Relaxed structures: Ia-3 Mg3P2(110) on Fm-3m HfO2(110)

1 cell of Mg3P2(110) on 6 of HfO2(110), with [1-1-1] along [1-1-4]; the film is strained by +3.1% and +3.1% in the plane and −1.7% along its normal. The learned potential PET-MAD placed the film on the substrate, for up to three pairs of terminations. DFT then relaxed up to 6 Å on each side of the interface, with the rest of the substrate held and the rest of the film rigid, and the same atoms of each slab alone.

The interface (66 Hf, 60 Mg, 132 O and 40 P atoms), relaxed in r2SCAN+rVV10:
298
Lattice="3.5624 10.0759 0 -10.6871 0 0 0 0 53.76" pbc="T T F"
O -8.905 1.212 7.385
O -5.343 1.212 7.385
O -1.781 1.212 7.385
O -8.905 3.824 7.382
O -5.343 3.824 7.382
O -1.781 3.824 7.382
O -5.343 6.25 7.385
O -1.781 6.25 7.385
O 1.782 6.25 7.385
O -5.343 8.862 7.382
O -1.781 8.862 7.382
O 1.782 8.862 7.382
Hf -7.124 5.034 7.64
Hf -3.561 5.034 7.64
Hf 0.001 5.034 7.64
Hf -7.124 10.072 7.64
Hf -3.561 10.072 7.64
Hf 0.001 10.072 7.64
Hf -8.904 2.517 9.037
Hf -5.342 2.517 9.037
Hf -1.779 2.517 9.037
Hf -5.342 7.554 9.037
Hf -1.779 7.554 9.037
Hf 1.783 7.554 9.037
O -7.124 1.262 9.21
O -3.561 1.262 9.21
O 0.001 1.262 9.21
O -7.123 3.763 9.209
O -3.56 3.763 9.209
O 0.002 3.763 9.209
O -7.124 6.3 9.21
O -3.561 6.3 9.21
O 0.001 6.3 9.21
O -7.123 8.801 9.209
O -3.56 8.801 9.209
O 0.002 8.801 9.209
O -8.905 1.262 10.99
O -5.343 1.262 10.99
O -1.78 1.262 10.99
O -8.905 3.783 10.989
O -5.343 3.783 10.989
O -1.781 3.783 10.989
O -5.343 6.3 10.99
O -1.78 6.3 10.99
O 1.782 6.3 10.99
O -5.343 8.821 10.989
O -1.781 8.821 10.989
O 1.782 8.821 10.989
Hf -7.126 0 11.061
Hf -3.563 0 11.061
Hf -0.001 0 11.061
Hf -7.126 5.038 11.061
Hf -3.563 5.038 11.061
Hf -0.001 5.038 11.061
O -7.125 1.259 12.775
O -3.562 1.259 12.775
O 0 1.259 12.775
Hf -8.906 2.519 12.775
Hf -5.343 2.519 12.775
Hf -1.781 2.519 12.775
O -7.125 3.779 12.775
O -3.562 3.779 12.775
O 0 3.779 12.775
O -7.125 6.297 12.775
O -3.562 6.297 12.775
O 0 6.297 12.775
Hf -5.344 7.557 12.775
Hf -1.781 7.557 12.775
Hf 1.781 7.557 12.775
O -7.125 8.816 12.775
O -3.562 8.816 12.775
O 0 8.816 12.775
Hf -7.125 0 14.556
Hf -3.562 0 14.556
Hf 0 0 14.556
O -8.906 1.259 14.556
O -5.343 1.259 14.556
O -1.781 1.259 14.556
O -8.906 3.779 14.556
O -5.343 3.779 14.556
O -1.781 3.779 14.556
Hf -7.125 5.038 14.556
Hf -3.562 5.038 14.556
Hf 0 5.038 14.556
O -5.344 6.297 14.556
O -1.781 6.297 14.556
O 1.781 6.297 14.556
O -5.343 8.816 14.556
O -1.781 8.816 14.556
O 1.781 8.816 14.556
O -7.125 1.259 16.337
O -3.562 1.259 16.337
O 0 1.259 16.337
Hf -8.906 2.519 16.337
Hf -5.343 2.519 16.337
Hf -1.781 2.519 16.337
O -7.125 3.779 16.337
O -3.562 3.779 16.337
O 0 3.779 16.337
O -7.125 6.297 16.337
O -3.562 6.297 16.337
O 0 6.297 16.337
Hf -5.344 7.557 16.337
Hf -1.781 7.557 16.337
Hf 1.781 7.557 16.337
O -7.125 8.816 16.337
O -3.562 8.816 16.337
O 0 8.816 16.337
Hf -7.125 0 18.119
Hf -3.562 0 18.119
Hf 0 0 18.119
O -8.906 1.259 18.119
O -5.343 1.259 18.119
O -1.781 1.259 18.119
O -8.906 3.779 18.119
O -5.343 3.779 18.119
O -1.781 3.779 18.119
Hf -7.125 5.038 18.119
Hf -3.562 5.038 18.119
Hf 0 5.038 18.119
O -5.344 6.297 18.119
O -1.781 6.297 18.119
O 1.781 6.297 18.119
O -5.343 8.816 18.119
O -1.781 8.816 18.119
O 1.781 8.816 18.119
O -7.125 1.259 19.9
O -3.562 1.259 19.9
O 0 1.259 19.9
Hf -8.906 2.519 19.9
Hf -5.343 2.519 19.9
Hf -1.781 2.519 19.9
O -7.125 3.779 19.9
O -3.562 3.779 19.9
O 0 3.779 19.9
O -7.125 6.297 19.9
O -3.562 6.297 19.9
O 0 6.297 19.9
Hf -5.344 7.557 19.9
Hf -1.781 7.557 19.9
Hf 1.781 7.557 19.9
O -7.125 8.816 19.9
O -3.562 8.816 19.9
O 0 8.816 19.9
O -5.337 0.957 21.446
Hf -7.116 0.039 21.609
Hf -3.586 4.918 21.625
Hf -0.127 5.034 21.611
Hf -3.579 0.003 21.692
O -8.923 1.088 21.701
O -8.673 3.588 21.75
O -1.815 3.568 21.7
Hf -7.057 4.992 21.708
O -1.888 6.104 21.67
O 1.728 6.12 21.677
O -5.505 8.602 21.731
O 1.77 8.666 21.652
Hf -7.107 10.002 21.743
O -1.768 1.08 21.797
O -5.395 3.552 21.774
O -5.225 6.121 21.794
O -1.624 8.59 21.789
O -7.003 1.446 23.34
O 0.074 3.842 23.288
O -7.154 6.422 23.308
O -0.112 6.376 23.341
Hf 1.788 7.484 23.339
O -3.637 8.94 23.301
O -3.731 1.465 23.433
Hf -8.861 2.551 23.542
O -3.557 4.033 23.511
O 0.105 1.403 23.586
Hf -1.793 2.381 23.582
Hf -1.758 7.655 23.594
O -7.27 8.92 23.642
Hf -5.404 7.602 23.676
O 0.178 8.904 23.71
O -6.997 3.958 23.817
Hf -5.235 2.833 23.937
O -3.481 6.562 23.909
Hf -7.096 0.111 24.908
Hf 0.034 5.024 24.921
O -1.888 0.841 25.066
O -1.663 3.79 25.17
O 1.651 6.407 25.17
O -1.932 8.908 25.154
Hf -3.812 0.116 25.276
O -9.087 3.806 25.311
Hf -3.207 5.163 25.322
Hf -7.392 5.272 25.342
O -5.141 8.919 25.342
Hf -10.569 0.166 25.431
O -5.442 1.348 25.408
O -8.649 1.351 25.377
O -5.763 6.408 25.375
O -1.364 6.286 25.645
O -4.716 3.847 25.714
O -7.538 8.65 26.424
Mg -8.791 2.621 26.957
Mg -5.893 7.67 26.964
Mg -1.031 6.757 27.571
P -0.214 1.552 27.659
Mg -4.905 4.162 27.653
P -3.665 6.52 27.699
P -0.279 9.199 27.687
P -7.347 4.526 27.819
Mg 2.194 9.284 27.994
Mg -2.833 8.841 28.238
P -7.143 0.758 29.418
Mg -1.193 3.035 29.366
Mg -4.44 0.722 29.524
Mg -8.447 5.963 29.609
Mg -9.696 0.53 29.674
P -3.829 3.166 29.727
P -0.352 5.517 29.725
P -7.091 8.156 29.696
Mg -6.536 3.2 29.949
Mg -3.023 5.592 29.968
P -0.352 1.799 31.563
Mg -6.076 6.911 31.626
Mg 2.307 9.331 31.632
Mg -2.987 9.634 31.617
P -7.503 4.681 31.747
Mg 0.61 4.168 31.847
Mg -0.838 7.151 31.782
P -0.292 9.67 31.776
Mg -2.901 2.077 31.924
P -3.51 7.093 31.934
Mg -9.89 0.811 33.606
Mg -6.51 3.164 33.552
P -7.086 8.315 33.644
P -7.283 0.652 33.827
Mg -2.791 5.389 33.763
P -0.159 5.689 33.828
Mg -8.213 5.988 33.892
Mg -4.677 0.494 34.047
P -3.918 3.065 34.009
Mg -4.496 8.215 34.104
P -7.457 4.301 35.725
Mg 0.537 4.218 35.839
Mg -0.945 7.205 35.769
Mg 2.607 9.265 35.77
P 0.001 1.692 35.907
P -3.538 6.695 35.909
Mg -8.005 1.765 36.046
Mg -2.563 2.021 35.974
Mg -4.887 4.423 36.048
P 0.027 9.585 36.089
Mg -4.66 8.11 37.714
Mg -8.002 5.696 37.77
P 0.009 5.837 37.807
Mg -4.883 0.782 37.919
P -3.719 3.171 37.989
P -7.282 8.211 37.99
Mg -2.56 5.56 38.058
P -7.449 0.506 38.171
Mg -10.125 0.651 38.207
Mg 0.779 8.31 38.263
Mg -2.555 1.918 39.931
Mg 0.565 4.576 39.93
P -3.905 6.833 39.89
Mg -4.879 4.32 40.001
Mg -7.978 2.124 40.141
P -7.443 4.652 40.07
P -0.341 9.721 40.069
Mg -6.484 7.154 40.208
Mg -2.936 9.215 40.209
P 0.018 2.041 40.255
Mg -2.765 5.849 41.93
Mg 0.615 8.202 41.875
P -3.525 3.283 41.977
Mg -9.936 0.32 42.076
P -7.303 0.657 42.14
P -0.171 5.693 42.124
Mg -4.661 0.953 42.184
P -7.507 8.095 42.302
Mg -0.905 3.163 42.414
Mg -8.258 5.565 42.355
Mg -4.59 4.319 44.045
P -0.347 9.335 44.043
Mg -8.085 2.181 44.102
P -3.62 6.792 44.219
Mg -3.011 9.288 44.154
P 0.033 1.606 44.291
Mg -0.919 6.778 44.365
Mg -6.197 7.121 44.379
Mg 2.225 9.411 44.446
P -7.216 4.614 44.5
Mg -4.498 0.89 45.812
Mg -1.16 3.22 45.784
Mg -9.426 0.036 46.1
P -7.053 0.848 46.138
Mg 1.956 6.161 46.068
P -3.756 3.244 46.262
P -7.343 8.201 46.341
Mg -6.269 3.214 46.355
Mg -2.858 5.625 46.364
P -0.407 5.49 46.453

The strained slab of Ia-3 Mg3P2(110) alone (60 Mg and 40 P atoms), relaxed in r2SCAN+rVV10:
100
Lattice="3.5624 10.0759 0 -10.6871 0 0 0 0 33.6" pbc="T T F"
P -0.361 9.046 7.253
P 0.028 1.327 7.394
Mg -4.459 4.065 7.478
P -3.447 6.394 7.496
Mg -8.382 2.215 7.602
P -6.969 4.31 7.616
Mg -2.836 8.872 7.635
Mg 2.05 9.461 7.727
Mg -0.845 6.711 7.85
Mg -5.899 6.626 7.936
Mg -1.018 2.723 9.162
Mg -4.394 0.365 9.289
P -7.12 0.576 9.292
Mg -9.719 0.221 9.504
P -3.634 2.86 9.525
Mg -8.4 5.507 9.452
P -7.35 7.918 9.487
P -0.257 5.193 9.725
Mg -6.246 3.04 9.796
Mg -2.925 5.36 9.819
Mg -2.97 9.364 11.45
P -0.304 1.48 11.451
Mg -6.101 6.683 11.483
P -7.422 4.396 11.623
Mg 2.276 9.086 11.578
P -0.288 9.41 11.627
Mg -0.79 6.882 11.687
Mg -2.847 1.816 11.767
Mg 0.676 3.844 11.774
P -3.51 6.813 11.799
Mg -6.469 2.874 13.421
Mg -9.848 0.52 13.476
P -7.045 8.024 13.514
Mg -2.749 5.098 13.632
P -7.241 0.362 13.696
P -0.117 5.399 13.698
Mg -8.172 5.698 13.762
Mg -4.635 0.204 13.917
P -3.877 2.775 13.879
Mg -4.454 7.925 13.974
P -7.416 4.01 15.594
Mg -0.904 6.914 15.639
Mg 2.649 8.974 15.64
Mg 0.578 3.928 15.709
P 0.043 1.401 15.776
Mg -2.522 1.731 15.844
P -3.497 6.405 15.779
Mg -7.963 1.474 15.916
Mg -4.845 4.133 15.918
P 0.069 9.294 15.958
Mg -7.961 5.405 17.639
Mg -4.619 7.82 17.583
P 0.051 5.547 17.677
Mg -4.842 0.492 17.789
P -3.678 2.881 17.859
Mg -2.519 5.269 17.928
P -7.241 7.921 17.86
P -7.408 0.215 18.041
Mg -10.083 0.361 18.077
Mg 0.82 8.019 18.133
Mg -2.514 1.627 19.801
Mg 0.606 4.286 19.8
P -3.864 6.543 19.76
Mg -4.838 4.029 19.871
P -7.401 4.362 19.94
P -0.299 9.431 19.939
Mg -7.936 1.834 20.01
P 0.059 1.751 20.125
Mg -6.443 6.864 20.077
Mg -2.895 8.924 20.079
Mg 0.656 7.912 21.745
P -3.483 2.992 21.846
Mg -2.724 5.558 21.799
Mg -9.895 0.03 21.946
P -7.261 0.366 22.01
P -0.13 5.403 21.993
Mg -4.62 0.663 22.054
Mg -8.217 5.275 22.225
P -7.466 7.805 22.172
Mg -0.864 2.873 22.284
Mg -4.549 4.029 23.915
P -0.306 9.045 23.913
Mg -8.044 1.891 23.972
Mg -2.969 8.998 24.024
P -3.579 6.501 24.089
P 0.074 1.316 24.161
Mg -0.878 6.488 24.235
Mg -6.155 6.831 24.249
Mg 2.266 9.12 24.316
P -7.174 4.324 24.37
Mg -4.457 0.599 25.681
Mg -1.119 2.93 25.654
Mg 1.998 5.871 25.938
P -7.011 0.557 26.008
Mg -5.822 9.822 25.97
P -3.715 2.954 26.131
Mg -6.228 2.924 26.225
Mg -2.816 5.335 26.234
P -7.301 7.91 26.211
P -0.365 5.2 26.323

The interface (66 Hf, 60 Mg, 132 O and 40 P atoms), relaxed in r2SCAN+rVV10:
298
Lattice="3.5624 10.0759 0 -10.6871 0 0 0 0 53.76" pbc="T T F"
O -8.905 1.212 7.378
O -5.343 1.212 7.378
O -1.781 1.212 7.378
O -8.905 3.824 7.375
O -5.343 3.824 7.375
O -1.781 3.824 7.375
O -5.343 6.25 7.378
O -1.781 6.25 7.378
O 1.782 6.25 7.378
O -5.343 8.862 7.375
O -1.781 8.862 7.375
O 1.782 8.862 7.375
Hf -7.124 5.034 7.633
Hf -3.561 5.034 7.633
Hf 0.001 5.034 7.633
Hf -7.124 10.072 7.633
Hf -3.561 10.072 7.633
Hf 0.001 10.072 7.633
Hf -8.904 2.517 9.03
Hf -5.342 2.517 9.03
Hf -1.779 2.517 9.03
Hf -5.342 7.554 9.03
Hf -1.779 7.554 9.03
Hf 1.783 7.554 9.03
O -7.124 1.262 9.202
O -3.561 1.262 9.202
O 0.001 1.262 9.202
O -7.123 3.763 9.201
O -3.56 3.763 9.201
O 0.002 3.763 9.201
O -7.124 6.3 9.202
O -3.561 6.3 9.202
O 0.001 6.3 9.202
O -7.123 8.801 9.201
O -3.56 8.801 9.201
O 0.002 8.801 9.201
O -8.905 1.262 10.982
O -5.343 1.262 10.982
O -1.78 1.262 10.982
O -8.905 3.783 10.982
O -5.343 3.783 10.982
O -1.781 3.783 10.982
O -5.343 6.3 10.982
O -1.78 6.3 10.982
O 1.782 6.3 10.982
O -5.343 8.821 10.982
O -1.781 8.821 10.982
O 1.782 8.821 10.982
Hf -7.126 0 11.054
Hf -3.563 0 11.054
Hf -0.001 0 11.054
Hf -7.126 5.038 11.054
Hf -3.563 5.038 11.054
Hf -0.001 5.038 11.054
O -7.125 1.259 12.768
O -3.562 1.259 12.768
O 0 1.259 12.768
Hf -8.906 2.519 12.768
Hf -5.343 2.519 12.768
Hf -1.781 2.519 12.768
O -7.125 3.779 12.768
O -3.562 3.779 12.768
O 0 3.779 12.768
O -7.125 6.297 12.768
O -3.562 6.297 12.768
O 0 6.297 12.768
Hf -5.344 7.557 12.768
Hf -1.781 7.557 12.768
Hf 1.781 7.557 12.768
O -7.125 8.816 12.768
O -3.562 8.816 12.768
O 0 8.816 12.768
Hf -7.125 0 14.549
Hf -3.562 0 14.549
Hf 0 0 14.549
O -8.906 1.259 14.549
O -5.343 1.259 14.549
O -1.781 1.259 14.549
O -8.906 3.779 14.549
O -5.343 3.779 14.549
O -1.781 3.779 14.549
Hf -7.125 5.038 14.549
Hf -3.562 5.038 14.549
Hf 0 5.038 14.549
O -5.344 6.297 14.549
O -1.781 6.297 14.549
O 1.781 6.297 14.549
O -5.343 8.816 14.549
O -1.781 8.816 14.549
O 1.781 8.816 14.549
O -7.125 1.259 16.33
O -3.562 1.259 16.33
O 0 1.259 16.33
Hf -8.906 2.519 16.33
Hf -5.343 2.519 16.33
Hf -1.781 2.519 16.33
O -7.125 3.779 16.33
O -3.562 3.779 16.33
O 0 3.779 16.33
O -7.125 6.297 16.33
O -3.562 6.297 16.33
O 0 6.297 16.33
Hf -5.344 7.557 16.33
Hf -1.781 7.557 16.33
Hf 1.781 7.557 16.33
O -7.125 8.816 16.33
O -3.562 8.816 16.33
O 0 8.816 16.33
Hf -7.125 0 18.111
Hf -3.562 0 18.111
Hf 0 0 18.111
O -8.906 1.259 18.111
O -5.343 1.259 18.111
O -1.781 1.259 18.111
O -8.906 3.779 18.111
O -5.343 3.779 18.111
O -1.781 3.779 18.111
Hf -7.125 5.038 18.111
Hf -3.562 5.038 18.111
Hf 0 5.038 18.111
O -5.344 6.297 18.111
O -1.781 6.297 18.111
O 1.781 6.297 18.111
O -5.343 8.816 18.111
O -1.781 8.816 18.111
O 1.781 8.816 18.111
O -7.125 1.259 19.892
O -3.562 1.259 19.892
O 0 1.259 19.892
Hf -8.906 2.519 19.892
Hf -5.343 2.519 19.892
Hf -1.781 2.519 19.892
O -7.125 3.779 19.892
O -3.562 3.779 19.892
O 0 3.779 19.892
O -7.125 6.297 19.892
O -3.562 6.297 19.892
O 0 6.297 19.892
Hf -5.344 7.557 19.892
Hf -1.781 7.557 19.892
Hf 1.781 7.557 19.892
O -7.125 8.816 19.892
O -3.562 8.816 19.892
O 0 8.816 19.892
O -8.879 4.14 21.373
O -1.779 9.123 21.412
Hf -0.011 0.117 21.633
O -1.711 1.482 21.628
Hf -7.091 5.009 21.596
Hf -3.559 5.194 21.619
Hf 0 10.044 21.644
Hf 0.039 5.068 21.688
O -5.25 6.522 21.686
Hf -3.543 10.051 21.695
O -5.37 1.45 21.762
O -8.962 1.502 21.779
O -5.255 3.96 21.801
O -1.809 6.536 21.763
O 1.556 6.559 21.757
O -5.435 9.021 21.85
O 1.88 9.009 21.838
O -1.875 3.974 21.864
O 0.203 3.567 23.232
O -7.243 3.556 23.277
O -7.146 6.175 23.273
O -3.425 8.622 23.316
O -0.156 8.627 23.329
O -3.353 1.109 23.416
Hf -5.395 2.448 23.55
Hf -1.684 2.6 23.457
O -0.253 1.036 23.615
O -7.13 1.097 23.613
O -3.625 6.06 23.561
Hf 1.748 7.468 23.604
O -0.135 6.086 23.723
Hf -5.256 7.516 23.663
Hf -9.022 2.156 23.803
O -3.576 3.496 23.919
Hf -1.867 7.277 23.881
O -7.096 8.503 23.998
Hf -7.237 4.869 24.845
Hf -0.055 9.961 24.968
O -9.095 0.662 25.229
O -5.566 6.048 25.22
O 1.92 6.11 25.195
O -5.173 1.18 25.262
O -8.858 3.56 25.346
Hf -3.933 4.872 25.308
Hf 0.209 4.85 25.334
Hf -3.439 9.927 25.265
O -1.108 3.332 25.363
O -5.732 3.596 25.401
O 1.379 8.578 25.369
O -1.675 8.704 25.391
O -4.488 8.258 25.543
Hf 3.307 9.833 25.457
O -2.134 5.945 25.558
O -1.919 0.873 25.913
Mg -5.522 2.34 26.911
Mg -1.473 2.437 27.062
Mg 1.042 8.081 27.283
Mg -2.136 5.91 27.537
Mg -4.68 8.343 27.544
P -7.131 8.305 27.583
P -7.211 0.697 27.69
P -3.521 3.688 27.711
P 0.291 5.705 27.833
Mg -7.918 6.009 28.24
Mg -8.387 2.188 29.328
P -3.299 7.217 29.405
P 0.173 9.463 29.453
Mg 2.82 9.613 29.529
P -0.293 2.045 29.582
P -6.932 4.328 29.623
Mg -2.394 9.761 29.573
Mg -2.922 1.937 29.733
Mg -4.436 4.909 29.746
Mg -0.723 7.01 29.819
Mg -7.893 5.874 31.439
Mg -4.53 8.287 31.438
P -7.372 0.758 31.496
Mg -0.94 3.712 31.52
P -3.582 3.389 31.688
P -7.134 8.416 31.692
Mg -6.224 3.049 31.751
Mg -9.949 0.877 31.901
P 0.21 6.025 31.898
Mg 0.972 8.597 31.893
Mg -2.78 1.871 33.613
P -6.964 4.782 33.572
Mg -2.764 9.891 33.612
Mg -4.27 4.862 33.683
P -0.188 2.384 33.751
Mg -1.167 7.051 33.822
P -3.729 7.39 33.752
Mg 1.154 4.662 33.891
Mg -6.408 7.32 33.889
P -0.192 9.561 33.937
Mg -9.762 0.977 35.557
P -3.738 3.236 35.65
Mg -6.416 3.378 35.612
P -7.136 0.868 35.832
P -0.01 5.906 35.834
Mg 1.151 8.287 35.768
Mg -1.169 3.523 35.898
P -6.97 8.576 36.015
Mg -4.508 0.761 36.11
Mg -4.293 8.434 36.053
P 0.17 2.248 37.73
Mg -4.303 4.49 37.776
Mg 1.145 4.76 37.845
Mg -1.177 7.153 37.775
P -6.982 4.423 37.912
P 0.168 9.427 37.915
Mg -6.437 6.95 37.98
Mg -7.944 1.919 38.051
P -3.745 7.029 38.094
Mg 2.76 9.941 38.054
Mg -4.354 0.881 39.719
Mg -0.964 3.227 39.775
P -0.205 5.797 39.813
Mg -4.496 8.725 39.925
P -3.576 3.387 39.995
P -7.136 8.424 39.995
Mg 0.913 8.127 40.063
P -6.942 0.975 40.177
Mg -6.187 3.547 40.212
Mg -2.793 5.895 40.269
Mg 0.83 4.834 41.917
Mg -6.333 6.866 41.905
P 0.155 9.839 41.889
Mg 2.882 9.908 41.993
Mg -8.302 2.039 42.106
P -0.179 2.358 42.057
P -3.751 7.417 42.06
Mg -2.867 2.309 42.235
P -7.318 4.505 42.232
Mg -2.439 9.712 42.197
Mg -2.574 6.059 43.884
Mg 0.756 8.38 43.856
P -7.264 8.216 43.951
P -7.248 0.869 44.193
Mg -6.048 3.25 44.182
P 0.041 5.886 44.154
Mg -4.723 8.534 44.235
Mg -0.732 3.398 44.392
P -3.452 3.603 44.392
Mg -8.034 5.755 44.517
Mg -2.213 9.665 45.73
Mg 2.831 9.754 45.809
Mg -8.537 2.43 45.948
Mg -2.726 1.838 46.062
Mg -4.73 5.265 46.081
P -3.292 7.337 46.062
Mg -0.786 7.101 46.198
P 0.233 9.423 46.171
P -6.995 4.368 46.283
P -0.249 2.001 46.415

The strained slab of Ia-3 Mg3P2(110) alone (60 Mg and 40 P atoms), relaxed in r2SCAN+rVV10:
100
Lattice="3.5624 10.0759 0 -10.6871 0 0 0 0 33.6" pbc="T T F"
P -7.362 8.243 7.24
P -7.172 0.864 7.368
Mg -2.532 5.936 7.362
P -0.016 5.963 7.444
Mg 0.866 8.361 7.357
Mg -5.724 2.807 7.61
P -3.327 3.569 7.575
Mg -4.987 8.884 7.643
Mg -0.777 3.599 7.883
Mg -8.114 5.972 7.926
P -3.475 7.352 9.207
Mg -8.302 2.066 9.273
Mg 2.816 9.511 9.35
Mg -2.46 9.859 9.338
P -6.926 4.346 9.421
P 0.112 9.518 9.506
Mg -2.854 1.946 9.567
Mg -4.347 4.911 9.608
P -0.188 1.994 9.683
Mg -0.847 7.037 9.667
Mg -7.865 5.904 11.298
P -7.342 0.757 11.415
Mg -4.53 8.294 11.352
Mg -0.941 3.698 11.528
Mg -6.212 3.064 11.639
P -3.578 3.396 11.585
P -7.131 8.431 11.596
P 0.206 6.021 11.747
Mg 0.964 8.588 11.802
Mg -9.9 0.866 11.862
Mg -2.776 1.867 13.516
P -6.96 4.779 13.475
Mg -2.76 9.888 13.515
Mg -4.266 4.859 13.586
P -0.184 2.381 13.653
Mg -1.163 7.048 13.725
P -3.725 7.387 13.655
Mg 1.159 4.658 13.794
Mg -6.403 7.317 13.792
P -0.188 9.558 13.84
Mg -9.758 0.974 15.46
Mg -6.412 3.375 15.514
P -3.734 3.233 15.553
P -7.132 0.865 15.735
P -0.006 5.903 15.737
Mg 1.155 8.284 15.671
Mg -1.165 3.52 15.801
P -6.966 8.573 15.918
Mg -4.504 0.758 16.013
Mg -4.289 8.431 15.955
P 0.174 2.245 17.633
Mg -4.299 4.487 17.678
Mg 1.15 4.757 17.747
Mg -1.172 7.149 17.678
P -6.977 4.419 17.815
P 0.172 9.424 17.818
Mg -6.433 6.947 17.883
Mg -7.94 1.916 17.954
P -3.74 7.026 17.997
Mg 2.764 9.938 17.957
Mg -4.35 0.878 19.622
Mg -0.96 3.224 19.678
P -0.201 5.794 19.716
Mg -4.492 8.721 19.828
P -3.571 3.384 19.898
P -7.132 8.42 19.897
Mg 0.917 8.124 19.966
P -6.938 0.972 20.08
Mg -6.183 3.544 20.115
Mg -2.789 5.892 20.172
Mg 0.835 4.831 21.82
Mg -6.329 6.863 21.808
P 0.159 9.836 21.792
Mg 2.887 9.904 21.896
Mg -8.297 2.036 22.008
P -0.175 2.355 21.96
P -3.746 7.414 21.963
Mg -2.862 2.306 22.138
P -7.314 4.502 22.135
Mg -2.435 9.709 22.1
Mg -2.57 6.056 23.787
Mg 0.76 8.377 23.759
P -7.26 8.213 23.853
P -7.244 0.866 24.096
Mg -6.044 3.247 24.085
P 0.045 5.883 24.057
Mg -4.719 8.531 24.137
Mg -0.727 3.395 24.295
P -3.448 3.6 24.295
Mg -8.029 5.752 24.42
Mg -2.209 9.661 25.633
Mg 2.835 9.751 25.712
Mg -8.533 2.427 25.851
Mg -2.722 1.835 25.965
Mg -4.725 5.262 25.984
P -3.288 7.334 25.965
Mg -0.782 7.098 26.101
P 0.237 9.42 26.073
P -6.991 4.365 26.186
P -0.245 1.998 26.318
